Relaxed point defects in PtZn2O4 (P21/m)

Each is one defect in a periodic cell, named by the atoms that it adds and removes. Nearby atoms may have rearranged, and its site needn't be the most stable one. Unless it was free, the lattice is the bulk crystal's, which may come from another functional.

Pt in place of one Zn atom (O64Pt17Zn31, charge +2), loosely relaxed in r2SCAN:
112
Lattice="6.0484 0 8.5304 6.0823 0 -8.512 0 12.1043 0" pbc="T T T"
Pt 6.082 12.091 -8.494
O 6.208 0.037 -6.491
O 6.205 6.017 -6.501
Pt 7.596 4.561 -6.354
Pt 7.603 1.502 -6.341
O 6.194 3.023 -6.266
O 6.232 9.091 -6.291
Zn 4.573 0.081 -5.274
Zn 4.565 5.966 -5.303
O 7.531 7.719 -4.356
O 7.575 1.624 -4.315
O 7.541 4.469 -4.321
Pt 6.084 9.088 -4.311
O 7.541 10.463 -4.333
Pt 6.067 3.033 -4.191
Zn 9.097 3.112 -4.163
O 4.614 4.397 -4.153
O 4.598 7.663 -4.185
O 4.588 10.501 -4.173
O 4.628 1.652 -4.141
Zn 3.072 3.03 -4.108
Zn 7.541 6.177 -3.197
Zn 7.517 12.038 -3.219
O 5.962 3.033 -2.209
Pt 4.532 7.551 -2.16
O 3.188 9.085 -2.22
O 5.926 9.082 -2.245
O 9.263 9.079 -2.214
Pt 4.533 10.609 -2.15
Pt 10.563 1.522 -2.084
O 9.17 2.946 -2.112
O 3.016 3.024 -2.112
Zn 4.414 4.471 -2.058
Zn 10.468 4.549 -2.083
O 3.151 6.109 -2.101
O 9.191 6.116 -2.105
O 3.153 12.055 -2.088
O 9.241 12.089 -2.073
Zn 4.422 1.594 -2.048
O 5.919 6.085 -2.021
O 5.93 12.076 -2.004
Zn 7.507 2.993 -1.055
Zn 1.478 3.024 -1.038
Zn 1.544 9.075 -1.009
Zn 7.579 9.059 -1.013
O 10.615 1.388 -0.058
O 4.618 7.451 -0.133
O 10.677 7.457 -0.135
O 4.608 10.703 -0.122
O 10.677 10.687 -0.116
Zn 3.041 0.002 0.013
O 4.588 1.382 -0.002
O 4.577 4.669 -0.013
O 10.642 4.666 -0.043
Pt 6.066 6.042 -0.002
Zn 3.033 6.062 0.001
Zn 9.096 6.072 0.016
O 1.474 7.431 0.01
O 7.546 7.424 0.017
O 1.47 10.74 0.019
O 7.538 10.71 0.015
Pt 6.064 12.101 0.013
O 1.442 1.403 0.146
O 1.448 4.644 0.134
O 7.533 4.63 0.134
Zn 9.08 12.009 0.096
O 7.546 1.387 0.151
Zn 4.525 3.033 1.009
Zn 10.576 3.083 1.056
Zn 10.706 9.048 1.126
Zn 4.641 9.066 1.092
O 6.199 0.035 2.042
O 6.205 6.004 2.022
O 2.907 0.068 2.113
O 8.989 0.062 2.136
O 2.9 5.991 2.1
O 8.983 5.983 2.108
Zn 1.649 7.641 2.056
Zn 7.721 7.631 2.066
O 3.041 9.082 2.098
O 9.101 9.08 2.115
Zn 1.662 10.514 2.074
Zn 7.707 10.502 2.083
Pt 7.599 1.494 2.178
O 2.868 3.025 2.223
O 8.946 3.016 2.242
Pt 7.6 4.55 2.163
O 6.208 9.071 2.229
O 6.194 3.021 2.276
Zn 4.542 0.028 3.178
Zn 4.548 5.97 3.179
Zn 3.007 9.061 4.092
Zn 9.077 9.068 4.115
O 7.536 1.612 4.2
O 7.521 4.44 4.191
O 7.513 7.706 4.163
Pt 6.061 9.07 4.205
O 7.51 10.446 4.176
Pt 6.056 3.037 4.313
O 4.576 7.649 4.325
O 4.566 10.492 4.342
O 4.578 1.639 4.403
O 4.595 4.401 4.363
Zn 7.581 6.166 5.328
Zn 7.644 12.013 5.279
O 5.881 2.984 6.324
Pt 4.514 7.542 6.348
O 5.899 9.082 6.276
Pt 4.515 10.58 6.367
O 5.898 0.002 6.492
O 5.916 6.082 6.49
Pt 6.045 6.052 8.517

Pt in place of one Zn atom (O64Pt17Zn31, charge +1, atomic moments summing to 0.9 μB), loosely relaxed in r2SCAN:
112
Lattice="6.0484 0 8.5304 6.0823 0 -8.512 0 12.1043 0" pbc="T T T"
O 6.216 0.026 -6.478
O 6.201 6.013 -6.499
Pt 7.596 4.558 -6.351
Pt 7.61 1.501 -6.33
O 6.198 3.022 -6.261
O 6.219 9.097 -6.295
Zn 4.578 0.077 -5.283
Zn 4.565 5.969 -5.301
O 7.491 7.695 -4.388
O 7.572 1.622 -4.308
O 7.54 4.47 -4.32
Pt 6.066 9.084 -4.313
O 7.519 10.465 -4.329
Pt 6.069 3.031 -4.19
Zn 9.098 3.108 -4.157
O 4.616 4.398 -4.154
O 4.58 7.66 -4.183
O 4.579 10.506 -4.17
O 4.631 1.648 -4.143
Zn 3.08 3.027 -4.111
Zn 7.538 6.185 -3.188
Zn 7.549 12.037 -3.198
O 9.134 8.905 -2.256
O 5.96 3.031 -2.206
Pt 10.57 7.515 -2.166
Pt 4.525 7.551 -2.156
O 3.18 9.084 -2.217
O 5.918 9.071 -2.247
Pt 10.579 10.588 -2.158
O 9.251 0.044 -2.074
Pt 10.6 1.548 -2.083
O 3.024 3.021 -2.115
O 9.162 2.952 -2.118
Zn 4.414 4.466 -2.054
Zn 10.476 4.546 -2.082
O 3.149 6.102 -2.094
O 9.172 6.074 -2.098
Pt 4.535 10.601 -2.149
O 3.166 12.055 -2.086
Zn 4.425 1.588 -2.046
O 5.913 6.081 -2.015
O 5.936 12.067 -2.005
Zn 7.514 2.985 -1.062
Zn 1.48 3.019 -1.043
Zn 7.585 9.028 -1.028
Zn 1.494 9.077 -1.046
O 10.64 1.417 -0.058
O 4.615 7.45 -0.125
O 10.667 7.451 -0.135
O 4.612 10.694 -0.119
O 10.701 10.719 -0.127
Pt 0.022 0.014 0.007
O 4.597 1.377 0
O 4.567 4.663 -0.01
O 10.644 4.669 -0.037
Pt 6.059 6.034 0.008
Zn 3.028 6.067 0.003
Zn 9.09 6.072 0.015
O 1.472 7.437 0.011
O 7.532 7.408 0.044
O 1.474 10.738 0.012
O 7.541 10.695 0.005
Zn 3.044 12.095 0.012
Pt 6.072 12.092 0.013
O 7.551 1.378 0.139
O 1.449 4.642 0.135
O 7.525 4.621 0.134
Zn 9.091 11.999 0.052
O 1.475 1.419 0.161
Zn 4.526 3.026 1.012
Zn 10.585 3.084 1.054
Zn 4.632 9.067 1.108
Zn 10.703 9.082 1.097
O 6.205 0.037 2.042
O 6.201 5.999 2.028
O 2.913 0.067 2.116
O 8.997 0.063 2.113
O 2.899 5.991 2.099
O 8.985 5.985 2.111
Zn 1.644 7.647 2.052
Zn 7.719 7.641 2.075
O 3.035 9.08 2.121
O 9.106 9.086 2.118
Zn 1.658 10.513 2.078
Zn 7.707 10.507 2.083
Pt 7.607 1.494 2.165
O 2.875 3.028 2.23
O 8.953 3.021 2.232
Pt 7.605 4.552 2.162
O 6.205 9.085 2.23
O 6.2 3.02 2.268
Zn 4.545 0.015 3.197
Zn 4.543 5.97 3.181
Zn 2.98 9.055 4.137
Zn 9.062 9.082 4.122
O 7.556 1.624 4.181
O 7.534 4.448 4.188
O 7.51 7.707 4.166
Pt 6.045 9.07 4.21
O 7.497 10.454 4.187
Pt 6.068 3.042 4.311
O 4.57 7.631 4.321
O 4.549 10.479 4.321
O 4.592 1.649 4.402
O 4.6 4.4 4.356
Zn 7.578 6.172 5.339
Zn 7.631 12.034 5.296
O 5.901 3.028 6.319
O 5.874 9.037 6.273
O 6.045 0.195 6.519
O 5.936 6.07 6.495
Pt 6.044 6.054 8.518
